Relaxed structures from a DFT study of these cases:
- tricarbonyl(trimethylenemethane)ruthenium adsorbed on a full inhibitor layer of aniline (bound by aniline → C6H6N* + ½ H2; 2.0 per nm²) on bare Co(0001)
- the reaction Ru(tmm)(CO)3 → Ru(tmm)(CO)2* + CO* (Ru(tmm)(CO)3 = tricarbonyl(trimethylenemethane)ruthenium) at a full inhibitor layer of aniline (bound by aniline → C6H6N* + ½ H2; 2.0 per nm²) on bare Co(0001)
- the reaction Ru(tmm)(CO)3 → C7H5O3Ru* + H* (by C-H scission; Ru(tmm)(CO)3 = tricarbonyl(trimethylenemethane)ruthenium) at a full inhibitor layer of aniline (bound by aniline → C6H6N* + ½ H2; 2.0 per nm²) on bare Co(0001)
- tricarbonyl(trimethylenemethane)ruthenium adsorbed on a full inhibitor layer of aniline (bound by aniline → C6H6N* + ½ H2; 2.0 per nm²), less one molecule per cell, on bare Co(0001)
- the reaction Ru(tmm)(CO)3 → Ru(tmm)(CO)2* + CO* (Ru(tmm)(CO)3 = tricarbonyl(trimethylenemethane)ruthenium) at a full inhibitor layer of aniline (bound by aniline → C6H6N* + ½ H2; 2.0 per nm²), less one molecule per cell, on bare Co(0001)
- the reaction Ru(tmm)(CO)3 → C7H5O3Ru* + H* (by C-H scission; Ru(tmm)(CO)3 = tricarbonyl(trimethylenemethane)ruthenium) at a full inhibitor layer of aniline (bound by aniline → C6H6N* + ½ H2; 2.0 per nm²), less one molecule per cell, on bare Co(0001)

They can include metastable forms and reference structures, such as a clean host or a free molecule. Learned potentials proposed many of the starting structures, and made any amorphous part.

A slab (C25Co112H24N3O3Ru, net moment 198.6 μB), relaxed in r2SCAN+rVV10 with the first 56 atoms held:
168
Lattice="13.0347 0 0 -6.5174 11.2884 0 0 0 27.5" pbc="T T F"
Co 3.724 0.537 6
Co 10.242 0.537 6
Co -0.466 1.344 6
Co 6.052 1.344 6
Co 1.862 2.15 6
Co 8.38 2.15 6
Co 4.19 2.957 6
Co 10.707 2.957 6
Co 0 3.763 6
Co 6.517 3.763 6
Co 2.328 4.569 6
Co 8.845 4.569 6
Co -1.862 5.375 6
Co 4.655 5.375 6
Co 0.465 6.182 6
Co 6.983 6.182 6
Co -3.724 6.988 6
Co 2.793 6.988 6
Co -1.397 7.794 6
Co 5.121 7.794 6
Co 0.931 8.601 6
Co 7.448 8.601 6
Co -3.259 9.407 6
Co 3.259 9.407 6
Co -0.931 10.213 6
Co 5.586 10.213 6
Co -5.121 11.02 6
Co 1.397 11.02 6
Co 5.121 0.269 8.001
Co 11.638 0.269 8.001
Co 0.931 1.075 8.001
Co 7.448 1.075 8.001
Co 3.259 1.881 8.001
Co 9.776 1.881 8.001
Co -0.931 2.688 8.001
Co 5.586 2.688 8.001
Co 1.397 3.494 8.001
Co 7.914 3.494 8.001
Co 3.724 4.3 8.001
Co 10.242 4.3 8.001
Co -0.465 5.107 8.001
Co 6.052 5.107 8.001
Co 1.862 5.913 8.001
Co 8.38 5.913 8.001
Co -2.328 6.719 8.001
Co 4.19 6.719 8.001
Co 0 7.526 8.001
Co 6.517 7.526 8.001
Co -4.19 8.332 8.001
Co 2.328 8.332 8.001
Co -1.862 9.138 8.001
Co 4.655 9.138 8.001
Co 0.466 9.945 8.001
Co 6.983 9.945 8.001
Co -3.724 10.751 8.001
Co 2.793 10.751 8.001
Co 3.709 0.549 10.044
Co 10.254 0.534 10.045
Co 6.041 1.342 10.041
Co 8.401 2.181 10.043
Co 10.726 2.957 10.022
Co 8.851 4.564 10.04
Co 4.661 5.368 10.038
Co 6.992 6.183 10.013
Co 2.799 7.006 10.024
Co 5.126 7.819 10.038
Co -5.14 11.02 10.002
Co 1.413 11.023 10.042
Co -0.469 1.349 10.066
Co 1.864 2.153 10.076
Co 4.205 2.957 10.082
Co 0.025 3.782 10.057
Co 6.538 3.751 10.091
Co 2.351 4.582 10.08
Co -1.831 5.381 10.061
Co 0.461 6.18 10.113
Co -3.705 7.002 10.058
Co -1.362 7.811 10.09
Co 0.931 8.596 10.077
Co 7.473 8.601 10.057
Co -3.245 9.383 10.088
Co 3.27 9.424 10.082
Co -0.935 10.202 10.064
Co 5.58 10.228 10.059
Co 7.48 1.127 11.896
Co 9.841 1.885 11.919
Co 10.252 4.298 11.93
Co 6.058 5.128 11.936
Co 8.395 5.888 11.922
Co 4.213 6.705 11.925
Co 6.518 7.484 11.92
Co 6.964 9.929 11.933
Co -3.806 10.766 11.898
Co 5.084 0.292 11.951
Co 0.939 1.065 11.986
Co -0.921 2.72 12.018
Co 1.46 3.485 11.997
Co 1.937 5.978 11.967
Co -2.308 6.716 11.952
Co 2.338 8.376 11.976
Co 0.439 10.013 11.976
Co 11.624 0.253 12.147
Co 3.321 1.906 12.117
Co 5.66 2.702 12.053
Co 7.969 3.485 12.145
Co 3.78 4.25 12.072
Co -0.489 5.088 12.141
Co 0.031 7.553 12.105
Co -4.235 8.276 12.119
Co -1.893 9.137 12.1
Co 4.691 9.131 12.075
Co 2.784 10.806 12.073
C -0.621 1.353 13.4
N 6.822 2.478 13.646
N 4.147 0.868 13.677
N 2.603 3.752 13.681
C 1.992 10.488 13.74
C 4.725 8.399 13.793
C 1.702 4.808 13.888
C -4.381 10.833 13.894
C -2.954 10.903 13.895
H 7.094 1.554 13.999
C 2.256 6.118 13.982
C -5.034 9.552 13.978
C 0.278 4.616 14.102
C 1.385 7.244 14.066
C -2.189 9.7 14.145
H 1.591 0.435 14.194
C -0.563 5.752 14.218
C -0.01 7.081 14.191
C -4.291 8.376 14.206
C -2.875 8.462 14.245
H 6.934 9.548 14.189
Ru 3.899 10.176 14.24
H 4.893 1.134 14.314
H 2.533 2.982 14.34
H 3.295 6.208 14.275
O 0.906 10.534 14.287
O 5.16 7.446 14.39
H 1.825 8.191 14.353
O -0.35 1.588 14.55
C 7.447 3.454 14.453
H -0.059 3.652 14.46
H 5.73 4.754 14.491
H 8.252 7.472 14.538
H -1.175 9.81 14.508
H 9.292 2.366 14.626
H -1.567 5.606 14.603
H -2.356 7.581 14.592
H -0.553 7.903 14.627
C 6.757 4.621 14.826
C 8.76 3.263 14.922
C 7.356 5.54 15.674
C 9.35 4.193 15.769
C 10.035 0.348 15.898
H 10.709 1.195 15.868
C 5.388 10.144 15.93
H 6.07 10.985 15.895
H 6.794 6.416 15.973
H 8.983 0.554 16.057
H 10.356 4.015 16.135
C 8.651 5.333 16.15
H 5.811 9.162 16.105
C 3.158 9.27 16.133
H 3.536 8.267 16.296
H 2.095 9.421 16.282
C 4.037 10.377 16.313
H 9.104 6.053 16.822

A slab (C18Co112H18N3, net moment 199.9 μB), relaxed in r2SCAN+rVV10 with the first 56 atoms held:
151
Lattice="13.0347 0 0 -6.5174 11.2884 0 0 0 22.5" pbc="T T F"
Co 3.724 0.537 6
Co 10.242 0.537 6
Co -0.466 1.344 6
Co 6.052 1.344 6
Co 1.862 2.15 6
Co 8.38 2.15 6
Co 4.19 2.957 6
Co 10.707 2.957 6
Co 0 3.763 6
Co 6.517 3.763 6
Co 2.328 4.569 6
Co 8.845 4.569 6
Co -1.862 5.375 6
Co 4.655 5.375 6
Co 0.465 6.182 6
Co 6.983 6.182 6
Co -3.724 6.988 6
Co 2.793 6.988 6
Co -1.397 7.794 6
Co 5.121 7.794 6
Co 0.931 8.601 6
Co 7.448 8.601 6
Co -3.259 9.407 6
Co 3.259 9.407 6
Co -0.931 10.213 6
Co 5.586 10.213 6
Co -5.121 11.02 6
Co 1.397 11.02 6
Co 5.121 0.269 8.001
Co 11.638 0.269 8.001
Co 0.931 1.075 8.001
Co 7.448 1.075 8.001
Co 3.259 1.881 8.001
Co 9.776 1.881 8.001
Co -0.931 2.688 8.001
Co 5.586 2.688 8.001
Co 1.397 3.494 8.001
Co 7.914 3.494 8.001
Co 3.724 4.3 8.001
Co 10.242 4.3 8.001
Co -0.465 5.107 8.001
Co 6.052 5.107 8.001
Co 1.862 5.913 8.001
Co 8.38 5.913 8.001
Co -2.328 6.719 8.001
Co 4.19 6.719 8.001
Co 0 7.526 8.001
Co 6.517 7.526 8.001
Co -4.19 8.332 8.001
Co 2.328 8.332 8.001
Co -1.862 9.138 8.001
Co 4.655 9.138 8.001
Co 0.466 9.945 8.001
Co 6.983 9.945 8.001
Co -3.724 10.751 8.001
Co 2.793 10.751 8.001
Co 10.253 0.536 10.045
Co -0.457 1.348 10.04
Co 1.855 2.172 10.033
Co 10.712 2.961 10.039
Co 2.8 6.998 10.016
Co -1.377 7.805 10.048
Co 5.14 7.806 10.047
Co -0.924 10.234 10.048
Co 5.599 10.225 10.048
Co 1.411 11.026 10.026
Co 3.732 0.521 10.088
Co 6.03 1.356 10.089
Co 8.379 2.173 10.05
Co 4.217 2.979 10.067
Co 0.016 3.796 10.085
Co 6.526 3.759 10.143
Co 2.344 4.58 10.084
Co 8.83 4.585 10.093
Co -1.847 5.364 10.071
Co 4.685 5.371 10.063
Co 0.438 6.189 10.117
Co 7.003 6.173 10.093
Co -3.72 6.978 10.065
Co 0.928 8.594 10.063
Co 7.453 8.6 10.052
Co -3.264 9.429 10.06
Co 3.267 9.409 10.055
Co -5.098 11.024 10.063
Co 7.46 1.051 11.931
Co 9.811 1.845 11.939
Co 3.24 1.89 11.889
Co -0.918 2.68 11.948
Co 1.891 5.984 11.945
Co -2.297 6.721 11.938
Co 4.178 6.75 11.916
Co -4.177 8.359 11.947
Co -1.858 9.119 11.927
Co 0.481 9.985 11.941
Co 11.654 0.258 11.984
Co 0.913 1.064 11.958
Co 10.263 4.27 11.977
Co 6.512 7.565 11.999
Co 2.322 8.364 11.979
Co 4.661 9.162 11.972
Co 6.995 9.96 11.968
Co 2.807 10.753 11.975
Co 5.132 0.195 12.103
Co 5.57 2.635 12.123
Co 7.98 3.43 12.083
Co 1.435 3.456 12.055
Co 3.729 4.29 12.074
Co 6.013 5.15 12.067
Co 8.411 5.942 12.099
Co 0.002 7.603 12.124
Co -3.73 10.773 12.149
Co -0.495 5.084 12.157
N 2.547 4.053 13.676
N -2.582 11.222 13.72
C 1.621 5.087 13.911
C 2.08 6.441 13.968
H 3.944 0.877 14.11
C 7.876 3.344 14.13
C 6.449 3.593 14.106
C 8.796 4.433 14.07
C 5.992 4.969 14.095
C 8.353 5.793 14.131
C 6.943 6.04 14.05
C 1.115 7.517 14.074
N 5.53 2.592 14.167
C 0.219 4.798 14.152
C -0.709 5.861 14.232
C -0.269 7.232 14.182
H 9.838 4.213 14.308
H 3.109 6.623 14.27
H 6.589 7.041 14.307
H 6.01 1.72 14.387
H 2.595 3.328 14.386
H 1.471 8.493 14.395
H 8.222 2.375 14.475
H -0.044 3.807 14.505
H 4.992 5.147 14.473
H 9.017 6.562 14.507
H -4.179 9.246 14.53
H -1.698 5.674 14.633
H -0.936 7.996 14.556
C -2.346 10.322 14.796
C -3.269 9.32 15.121
H -0.461 11.201 15.34
C -1.202 10.45 15.595
C -3.056 8.487 16.215
H -3.797 7.737 16.468
C -0.996 9.621 16.688
C -1.923 8.633 17.006
H -0.102 9.741 17.288
H -1.767 7.99 17.864

A slab (C25Co112H24N3O3Ru, net moment 198 μB), relaxed in r2SCAN+rVV10 with the first 56 atoms held:
168
Lattice="13.0347 0 0 -6.5174 11.2884 0 0 0 27.5" pbc="T T F"
Co 3.724 0.537 6
Co 10.242 0.537 6
Co -0.466 1.344 6
Co 6.052 1.344 6
Co 1.862 2.15 6
Co 8.38 2.15 6
Co 4.19 2.957 6
Co 10.707 2.957 6
Co 0 3.763 6
Co 6.517 3.763 6
Co 2.328 4.569 6
Co 8.845 4.569 6
Co -1.862 5.375 6
Co 4.655 5.375 6
Co 0.465 6.182 6
Co 6.983 6.182 6
Co -3.724 6.988 6
Co 2.793 6.988 6
Co -1.397 7.794 6
Co 5.121 7.794 6
Co 0.931 8.601 6
Co 7.448 8.601 6
Co -3.259 9.407 6
Co 3.259 9.407 6
Co -0.931 10.213 6
Co 5.586 10.213 6
Co -5.121 11.02 6
Co 1.397 11.02 6
Co 5.121 0.269 8.001
Co 11.638 0.269 8.001
Co 0.931 1.075 8.001
Co 7.448 1.075 8.001
Co 3.259 1.881 8.001
Co 9.776 1.881 8.001
Co -0.931 2.688 8.001
Co 5.586 2.688 8.001
Co 1.397 3.494 8.001
Co 7.914 3.494 8.001
Co 3.724 4.3 8.001
Co 10.242 4.3 8.001
Co -0.465 5.107 8.001
Co 6.052 5.107 8.001
Co 1.862 5.913 8.001
Co 8.38 5.913 8.001
Co -2.328 6.719 8.001
Co 4.19 6.719 8.001
Co 0 7.526 8.001
Co 6.517 7.526 8.001
Co -4.19 8.332 8.001
Co 2.328 8.332 8.001
Co -1.862 9.138 8.001
Co 4.655 9.138 8.001
Co 0.466 9.945 8.001
Co 6.983 9.945 8.001
Co -3.724 10.751 8.001
Co 2.793 10.751 8.001
Co 3.706 0.55 10.044
Co 6.048 1.321 10.034
Co 8.371 2.154 9.997
Co 4.186 2.951 10.029
Co 6.487 3.776 10.039
Co 4.679 5.382 10.047
Co 2.82 7.003 10.01
Co 7.49 8.613 10.041
Co -0.936 10.201 10.043
Co -5.142 11.039 9.998
Co 1.437 11.014 10.041
Co 10.237 0.531 10.071
Co -0.504 1.362 10.065
Co 1.849 2.162 10.053
Co 10.713 2.991 10.059
Co 0.004 3.781 10.086
Co 2.346 4.575 10.06
Co 8.867 4.609 10.057
Co -1.829 5.373 10.107
Co 0.47 6.184 10.125
Co 7.006 6.185 10.057
Co -3.716 7.004 10.079
Co -1.359 7.811 10.086
Co 5.13 7.84 10.057
Co 0.949 8.58 10.051
Co -3.225 9.395 10.102
Co 3.286 9.436 10.107
Co 5.572 10.225 10.084
Co 0.89 1.089 11.937
Co 9.752 1.884 11.9
Co 7.939 3.477 11.863
Co 1.983 5.949 11.944
Co 4.237 6.697 11.933
Co -2.29 6.757 11.942
Co 6.515 7.509 11.912
Co 2.36 8.352 11.936
Co 6.957 9.93 11.923
Co 0.453 9.968 11.899
Co -3.832 10.78 11.907
Co 5.054 0.248 11.966
Co 7.413 1.073 11.968
Co 3.295 1.893 12.028
Co 5.631 2.622 11.97
Co 1.502 3.482 12.014
Co 3.843 4.246 12.011
Co 11.61 0.286 12.088
Co -0.939 2.661 12.062
Co 10.214 4.327 12.096
Co 6.123 5.098 12.053
Co 8.407 5.973 12.087
Co 0.074 7.558 12.123
Co -4.214 8.349 12.094
Co -1.834 9.126 12.15
Co -0.385 5.127 12.175
Co 4.687 9.141 12.23
Co 2.76 10.767 12.21
H -1.4 4.023 12.87
C -0.719 1.404 13.612
N 6.697 2.065 13.62
N 2.728 3.862 13.631
N 4.126 1.078 13.672
H 0.399 1.34 13.733
H 9.289 2.067 13.812
C 8.909 3.091 13.751
C 7.489 3.192 13.845
C 1.922 4.973 13.906
C 2.536 6.263 13.911
C 5.026 8.621 13.938
C -4.774 9.58 13.932
C 2.118 10.713 13.895
C -4.215 10.891 13.895
C -2.808 11.072 13.896
C 6.873 4.469 14.023
C 1.706 7.416 14.029
C 9.754 4.184 14.121
H 3.601 6.327 14.133
H 1.736 0.464 14.208
H 4.949 1.399 14.172
C 0.523 4.854 14.234
C 9.134 5.461 14.179
C 7.718 5.613 14.15
H 2.19 8.369 14.222
C -3.935 8.482 14.178
H 7.21 9.461 14.167
C -1.935 9.951 14.15
H 6.856 1.303 14.278
H 2.74 3.117 14.321
C 0.324 7.308 14.265
C -2.524 8.674 14.272
H 5.851 4.502 14.398
C -0.262 6.01 14.375
Ru 4.207 10.52 14.42
H 7.255 6.518 14.516
H -0.929 10.144 14.505
H 0.152 3.888 14.558
H -3.298 6.264 14.567
O 5.48 7.775 14.647
O 1.186 10.718 14.646
H 10.668 3.995 14.669
H -4.382 7.632 14.65
H -1.956 7.869 14.708
H -0.169 8.179 14.665
H -1.259 5.912 14.783
C 11.851 0.976 14.945
H 9.866 1.895 15.289
H -6.081 10.829 15.297
C 10.574 1.141 15.564
C 5.983 11.164 15.606
C 3.566 9.635 15.922
H 10.535 0.897 16.619
H 5.793 11.033 16.665
O 3.181 9.082 16.855

A slab (C25Co112H24N3O3Ru, net moment 199.2 μB), relaxed in r2SCAN+rVV10 with the first 56 atoms held:
168
Lattice="13.0347 0 0 -6.5174 11.2884 0 0 0 27.5" pbc="T T F"
Co 3.724 0.537 6
Co 10.242 0.537 6
Co -0.466 1.344 6
Co 6.052 1.344 6
Co 1.862 2.15 6
Co 8.38 2.15 6
Co 4.19 2.957 6
Co 10.707 2.957 6
Co 0 3.763 6
Co 6.517 3.763 6
Co 2.328 4.569 6
Co 8.845 4.569 6
Co -1.862 5.375 6
Co 4.655 5.375 6
Co 0.465 6.182 6
Co 6.983 6.182 6
Co -3.724 6.988 6
Co 2.793 6.988 6
Co -1.397 7.794 6
Co 5.121 7.794 6
Co 0.931 8.601 6
Co 7.448 8.601 6
Co -3.259 9.407 6
Co 3.259 9.407 6
Co -0.931 10.213 6
Co 5.586 10.213 6
Co -5.121 11.02 6
Co 1.397 11.02 6
Co 5.121 0.269 8.001
Co 11.638 0.269 8.001
Co 0.931 1.075 8.001
Co 7.448 1.075 8.001
Co 3.259 1.881 8.001
Co 9.776 1.881 8.001
Co -0.931 2.688 8.001
Co 5.586 2.688 8.001
Co 1.397 3.494 8.001
Co 7.914 3.494 8.001
Co 3.724 4.3 8.001
Co 10.242 4.3 8.001
Co -0.465 5.107 8.001
Co 6.052 5.107 8.001
Co 1.862 5.913 8.001
Co 8.38 5.913 8.001
Co -2.328 6.719 8.001
Co 4.19 6.719 8.001
Co 0 7.526 8.001
Co 6.517 7.526 8.001
Co -4.19 8.332 8.001
Co 2.328 8.332 8.001
Co -1.862 9.138 8.001
Co 4.655 9.138 8.001
Co 0.466 9.945 8.001
Co 6.983 9.945 8.001
Co -3.724 10.751 8.001
Co 2.793 10.751 8.001
Co -0.474 1.355 10.05
Co 1.845 2.167 10.018
Co 10.72 2.955 10.039
Co 2.795 6.991 10.002
Co -1.379 7.802 10.044
Co 0.926 8.585 10.039
Co 7.464 8.592 10.033
Co -3.262 9.427 10.046
Co -0.924 10.241 10.033
Co -5.104 11.02 10.036
Co 1.428 11.025 10.034
Co 3.729 0.526 10.077
Co 10.25 0.533 10.054
Co 6.034 1.359 10.087
Co 8.372 2.175 10.054
Co 4.208 2.99 10.066
Co 0.001 3.786 10.083
Co 6.519 3.759 10.128
Co 2.338 4.584 10.076
Co 8.822 4.581 10.081
Co -1.853 5.362 10.066
Co 4.675 5.379 10.06
Co 0.434 6.185 10.105
Co 6.997 6.174 10.075
Co -3.72 6.972 10.056
Co 5.13 7.835 10.073
Co 3.284 9.413 10.091
Co 5.583 10.213 10.062
Co 9.791 1.847 11.941
Co 3.246 1.896 11.872
Co 1.877 5.993 11.941
Co -2.295 6.721 11.933
Co 4.175 6.748 11.906
Co -4.16 8.352 11.932
Co 2.316 8.352 11.938
Co -1.859 9.116 11.916
Co 7.002 9.923 11.927
Co 0.455 9.957 11.901
Co 11.673 0.225 12.024
Co 0.956 1.05 11.952
Co 7.422 1.055 11.952
Co 1.432 3.482 11.998
Co 10.256 4.286 11.969
Co 6.007 5.149 12.04
Co 6.535 7.551 11.981
Co 5.096 0.19 12.094
Co -0.903 2.658 12.106
Co 5.554 2.653 12.113
Co 7.954 3.456 12.074
Co 3.706 4.292 12.109
Co -0.489 5.097 12.121
Co 8.422 5.934 12.089
Co -0.002 7.602 12.123
Co -3.718 10.769 12.117
Co 2.783 10.765 12.083
Co 4.668 9.137 12.256
H 10.719 2.954 12.936
C -0.376 1.272 13.435
H 0.744 0.988 13.633
N 2.449 4.035 13.674
N -2.633 11.217 13.732
C 2.121 11.197 13.728
C 1.524 5.069 13.912
C 6.929 6.111 13.989
C 2.002 6.413 13.977
C 4.574 8.651 14.01
H 3.932 0.881 14.1
N 5.507 2.659 14.14
C 7.844 3.429 14.143
C 6.417 3.672 14.085
C 8.761 4.513 14.137
C 5.964 5.048 14.063
C 8.329 5.863 14.133
C 1.063 7.506 14.094
C 0.121 4.807 14.153
C -0.784 5.887 14.226
H 6.581 7.109 14.238
C -0.324 7.252 14.194
O 7.662 0.305 14.312
H 3.024 6.56 14.298
Ru 4.05 10.706 14.311
H 5.996 1.801 14.389
H 2.467 3.291 14.366
H 9.793 4.302 14.401
H 1.438 8.472 14.42
H -4.189 9.131 14.366
H 8.169 2.461 14.501
H -0.172 3.818 14.488
H 4.977 5.254 14.458
H 8.989 6.647 14.478
H -1.785 5.714 14.604
H -0.981 8.025 14.571
C 12.074 0.91 14.724
H 10.364 2.245 14.717
O 4.676 7.795 14.827
C -2.476 10.336 14.836
H 6.831 10.462 14.993
C -3.356 9.268 15.055
C 10.829 1.409 15.221
C 5.98 11.006 15.394
H 5.749 0.082 15.628
C -1.457 10.55 15.774
C 3.234 10.096 15.875
C -3.213 8.445 16.168
H 10.653 1.355 16.289
H -3.935 7.657 16.348
H 5.828 10.918 16.463
O 2.697 9.732 16.824
C -1.308 9.716 16.872
C -2.185 8.657 17.078
H -0.498 9.897 17.567
H -2.075 8.012 17.94

A slab (C19Co112H18N2O3Ru, net moment 199.4 μB), relaxed in r2SCAN+rVV10 with the first 56 atoms held:
155
Lattice="13.0347 0 0 -6.5174 11.2884 0 0 0 25" pbc="T T F"
Co 3.724 0.537 6
Co 10.242 0.537 6
Co -0.466 1.344 6
Co 6.052 1.344 6
Co 1.862 2.15 6
Co 8.38 2.15 6
Co 4.19 2.957 6
Co 10.707 2.957 6
Co 0 3.763 6
Co 6.517 3.763 6
Co 2.328 4.569 6
Co 8.845 4.569 6
Co -1.862 5.375 6
Co 4.655 5.375 6
Co 0.465 6.182 6
Co 6.983 6.182 6
Co -3.724 6.988 6
Co 2.793 6.988 6
Co -1.397 7.794 6
Co 5.121 7.794 6
Co 0.931 8.601 6
Co 7.448 8.601 6
Co -3.259 9.407 6
Co 3.259 9.407 6
Co -0.931 10.213 6
Co 5.586 10.213 6
Co -5.121 11.02 6
Co 1.397 11.02 6
Co 5.121 0.269 8.001
Co 11.638 0.269 8.001
Co 0.931 1.075 8.001
Co 7.448 1.075 8.001
Co 3.259 1.881 8.001
Co 9.776 1.881 8.001
Co -0.931 2.688 8.001
Co 5.586 2.688 8.001
Co 1.397 3.494 8.001
Co 7.914 3.494 8.001
Co 3.724 4.3 8.001
Co 10.242 4.3 8.001
Co -0.465 5.107 8.001
Co 6.052 5.107 8.001
Co 1.862 5.913 8.001
Co 8.38 5.913 8.001
Co -2.328 6.719 8.001
Co 4.19 6.719 8.001
Co 0 7.526 8.001
Co 6.517 7.526 8.001
Co -4.19 8.332 8.001
Co 2.328 8.332 8.001
Co -1.862 9.138 8.001
Co 4.655 9.138 8.001
Co 0.466 9.945 8.001
Co 6.983 9.945 8.001
Co -3.724 10.751 8.001
Co 2.793 10.751 8.001
Co -0.464 1.359 10.035
Co 6.509 3.757 10.032
Co -1.383 7.805 10.04
Co 0.942 8.612 10.037
Co 3.263 9.422 10.039
Co 1.39 11.033 10.034
Co 3.724 0.545 10.067
Co 10.242 0.567 10.051
Co 6.044 1.351 10.091
Co 8.401 2.13 10.078
Co 1.87 2.158 10.074
Co 4.19 2.956 10.067
Co 10.695 2.97 10.069
Co 0.012 3.779 10.05
Co 2.335 4.58 10.086
Co 8.884 4.582 10.071
Co -1.846 5.372 10.06
Co 4.671 5.392 10.055
Co 0.494 6.196 10.068
Co 7.017 6.197 10.056
Co -3.73 7.007 10.088
Co 2.799 6.995 10.088
Co 5.127 7.797 10.054
Co 7.471 8.634 10.106
Co -3.257 9.392 10.063
Co -0.94 10.234 10.072
Co 5.605 10.214 10.065
Co -5.141 11.018 10.059
Co 11.583 0.281 11.939
Co -0.941 2.68 11.926
Co 7.89 3.515 11.902
Co 6.099 5.128 11.937
Co -2.288 6.703 11.939
Co -3.758 10.736 11.926
Co 2.778 10.781 11.949
Co 0.89 1.098 11.978
Co 5.602 2.698 12.049
Co 1.385 3.484 12.01
Co 3.781 4.312 11.979
Co -0.4 5.133 12.001
Co 4.193 6.733 12.026
Co 6.508 7.535 11.966
Co 0.013 7.565 11.953
Co 2.316 8.377 11.972
Co -1.827 9.13 11.993
Co 4.626 9.15 11.96
Co 0.472 9.958 11.952
Co 5.12 0.274 12.093
Co 7.423 1.053 12.059
Co 3.262 1.923 12.059
Co 9.77 1.943 12.144
Co 10.326 4.337 12.102
Co 1.891 5.922 12.103
Co 8.41 5.89 12.075
Co -4.163 8.296 12.129
Co 6.918 9.964 12.145
N 3.852 0.748 13.61
N 6.633 2.039 13.651
C 0.977 4.803 13.714
C 3.395 5.572 13.738
H 3.814 4.524 13.806
C 7.72 2.917 13.883
H 1.288 3.734 13.885
C 7.47 4.326 13.881
C -3.108 9.635 13.902
C -3.578 10.991 13.895
C -5.003 11.197 13.926
H 1.162 0.932 14.111
C 9.069 2.428 14.083
C 10.144 3.379 14.147
H 6.44 4.633 14.103
C 9.881 4.789 14.135
C 8.525 5.279 14.091
H 4.121 6.353 14.051
H -2.036 9.487 14.091
H 0.006 4.948 14.208
C 2.003 5.732 14.24
C -3.995 8.539 14.16
C 7.633 8.777 14.18
C 7.126 10.112 14.183
H 4.104 1.339 14.401
H 6.361 1.462 14.442
H 9.198 1.445 14.529
H 11.103 3.043 14.527
H -2.391 5.445 14.542
H 6.967 7.981 14.504
H 8.272 6.175 14.645
H -3.578 7.641 14.592
H 6.145 10.313 14.594
H 2.343 7.782 14.88
C 1.787 6.871 15.097
H 0.773 7.043 15.443
Ru 3.009 5.345 16.104
O 4.389 2.626 16.332
C 3.876 3.663 16.306
C 4.152 6.568 17.063
C 1.648 4.879 17.295
O 4.747 7.286 17.735
O 0.824 4.623 18.059
